Relaxed structures: HfCrP

The outermost plane of Hf on both faces of a (001) film of HfCrP was replaced by Fe, Zr or Nb. The film has 12 atoms in its cell. They relaxed, at the in-plane lattice that an earlier step gave it.

A (001) film of HfCrP, about 8 Å thick, spin-polarized, relaxed in PBEsol (VASP):
12
Lattice="6.3013 0 0 0 3.578 0 0 0 19.3197" pbc="T T F"
Hf 0.302 0.894 6.615
P 4.64 2.683 6.72
Cr 2.377 2.683 7.519
Cr 3.921 0.894 8.142
P 1.626 0.894 8.864
Hf 6.038 2.683 9.047
Hf 2.887 2.683 10.272
P 4.777 0.894 10.456
Cr 0.771 0.894 11.178
Cr 5.528 2.683 11.8
P 1.49 2.683 12.599
Hf 3.452 0.894 12.705

A (001) film of HfCrP, about 8 Å thick, spin-polarized, relaxed in LDA (our DFT code):
12
Lattice="6.3013 0 0 0 3.578 0 0 0 19.3197" pbc="T T F"
Hf 0.292 0.894 6.657
P 4.647 2.683 6.765
Cr 2.39 2.683 7.553
Cr 3.902 0.894 8.146
P 1.624 0.894 8.881
Hf 6.05 2.683 9.061
Hf 2.899 2.683 10.258
P 4.774 0.894 10.439
Cr 0.751 0.894 11.174
Cr 5.54 2.683 11.766
P 1.496 2.683 12.555
Hf 3.442 0.894 12.662

A (001) film of HfCrP, about 8 Å thick, spin-polarized, relaxed in r2SCAN (our DFT code) (doubtful):
12
Lattice="6.3013 0 0 0 3.578 0 0 0 19.3197" pbc="T T F"
Hf 0.242 0.894 6.518
P 4.662 2.683 6.638
Cr 2.318 2.683 7.302
Cr 3.968 0.894 8.105
P 1.647 0.894 8.795
Hf 6.067 2.683 9.049
Hf 2.916 2.683 10.271
P 4.797 0.894 10.525
Cr 0.817 0.894 11.215
Cr 5.469 2.683 12.018
P 1.512 2.683 12.682
Hf 3.393 0.894 12.802

A (001) film of HfCrP, about 8 Å thick, with Fe for the outermost Hf, spin-polarized, relaxed in PBEsol (VASP) (doubtful):
12
Lattice="6.3013 0 0 0 3.578 0 0 0 19.1" pbc="T T F"
P 4.773 2.683 6.709
Fe 6.271 0.894 6.975
Cr 2.422 2.683 7.288
Cr 3.985 0.894 8.076
P 1.652 0.894 8.621
Hf 6.101 2.683 9.012
Hf 2.95 2.683 10.088
P 4.803 0.894 10.479
Cr 0.835 0.894 11.024
Cr 5.573 2.683 11.812
Fe 3.121 0.894 12.125
P 1.623 2.683 12.391

A (001) film of HfCrP, about 8 Å thick, with Fe for the outermost Hf, spin-polarized, relaxed in LDA (our DFT code) (doubtful):
12
Lattice="6.3013 0 0 0 3.578 0 0 0 19.1" pbc="T T F"
P 4.831 2.683 6.626
Fe 6.07 0.894 7.118
Cr 2.684 2.683 7.451
Cr 3.963 0.894 8.075
P 1.592 0.894 8.54
Hf 6.064 2.683 9.01
Hf 2.914 2.683 10.09
P 4.743 0.894 10.56
Cr 0.813 0.894 11.025
Cr 5.835 2.683 11.649
Fe 2.92 0.894 11.982
P 1.68 2.683 12.474

A (001) film of HfCrP, about 8 Å thick, with Fe for the outermost Hf, spin-polarized, relaxed in r2SCAN (our DFT code) (doubtful):
12
Lattice="6.3013 0 0 0 3.578 0 0 0 19.1" pbc="T T F"
P 4.818 2.683 6.623
Fe 0.009 0.894 6.824
Cr 2.332 2.683 7.121
Cr 3.998 0.894 8.037
P 1.652 0.894 8.625
Hf 6.096 2.683 8.984
Hf 2.945 2.683 10.116
P 4.802 0.894 10.475
Cr 0.847 0.894 11.063
Cr 5.482 2.683 11.979
Fe 3.159 0.894 12.276
P 1.668 2.683 12.477

A (001) film of HfCrP, about 8 Å thick, with Zr for the outermost Hf, relaxed in PBEsol (VASP):
12
Lattice="6.3013 0 0 0 3.578 0 0 0 19.1" pbc="T T F"
Zr 0.308 0.894 6.472
P 4.641 2.683 6.616
Cr 2.398 2.683 7.423
Cr 3.909 0.894 8.03
P 1.617 0.894 8.758
Hf 6.031 2.683 8.935
Hf 2.881 2.683 10.165
P 4.767 0.894 10.342
Cr 0.758 0.894 11.07
Cr 5.549 2.683 11.677
P 1.49 2.683 12.484
Zr 3.459 0.894 12.628

A (001) film of HfCrP, about 8 Å thick, with Zr for the outermost Hf, relaxed in LDA (our DFT code):
12
Lattice="6.3013 0 0 0 3.578 0 0 0 19.1" pbc="T T F"
Zr 0.299 0.894 6.514
P 4.648 2.683 6.661
Cr 2.411 2.683 7.457
Cr 3.889 0.894 8.031
P 1.614 0.894 8.776
Hf 6.044 2.683 8.949
Hf 2.893 2.683 10.151
P 4.764 0.894 10.324
Cr 0.738 0.894 11.069
Cr 5.562 2.683 11.643
P 1.497 2.683 12.439
Zr 3.449 0.894 12.586

A (001) film of HfCrP, about 8 Å thick, with Zr for the outermost Hf, relaxed in r2SCAN (our DFT code):
12
Lattice="6.3013 0 0 0 3.578 0 0 0 19.1" pbc="T T F"
Zr 0.325 0.894 6.428
P 4.635 2.683 6.571
Cr 2.404 2.683 7.407
Cr 3.923 0.894 8.021
P 1.61 0.894 8.744
Hf 6.008 2.683 8.92
Hf 2.857 2.683 10.18
P 4.76 0.894 10.356
Cr 0.772 0.894 11.079
Cr 5.554 2.683 11.693
P 1.484 2.683 12.529
Zr 3.475 0.894 12.672

A (001) film of HfCrP, about 8 Å thick, with Nb for the outermost Hf, spin-polarized, relaxed in PBEsol (VASP) (doubtful):
12
Lattice="6.3013 0 0 0 3.578 0 0 0 19.1" pbc="T T F"
Nb 0.213 0.894 6.642
P 4.671 2.683 6.641
Cr 2.361 2.683 7.327
Cr 3.939 0.894 8.036
P 1.651 0.894 8.712
Hf 6.069 2.683 8.963
Hf 2.918 2.683 10.137
P 4.801 0.894 10.388
Cr 0.789 0.894 11.064
Cr 5.512 2.683 11.773
Nb 3.364 0.894 12.458
P 1.52 2.683 12.459

A (001) film of HfCrP, about 8 Å thick, with Nb for the outermost Hf, spin-polarized, relaxed in LDA (our DFT code) (doubtful):
12
Lattice="6.3013 0 0 0 3.578 0 0 0 19.1" pbc="T T F"
Nb 0.199 0.894 6.687
P 4.683 2.683 6.653
Cr 2.451 2.683 7.422
Cr 3.889 0.894 8.022
P 1.622 0.894 8.742
Hf 6.059 2.683 8.964
Hf 2.909 2.683 10.136
P 4.773 0.894 10.358
Cr 0.738 0.894 11.078
Cr 5.601 2.683 11.678
Nb 3.35 0.894 12.413
P 1.532 2.683 12.447

A (001) film of HfCrP, about 8 Å thick, with Nb for the outermost Hf, spin-polarized, relaxed in r2SCAN (our DFT code) (doubtful):
12
Lattice="6.3013 0 0 0 3.578 0 0 0 19.1" pbc="T T F"
Nb 0.197 0.894 6.537
P 4.695 2.683 6.535
Cr 2.265 2.683 7.124
Cr 3.987 0.894 8.021
P 1.678 0.894 8.672
Hf 6.082 2.683 8.926
Hf 2.931 2.683 10.174
P 4.829 0.894 10.428
Cr 0.837 0.894 11.079
Cr 5.416 2.683 11.976
Nb 3.347 0.894 12.563
P 1.544 2.683 12.565
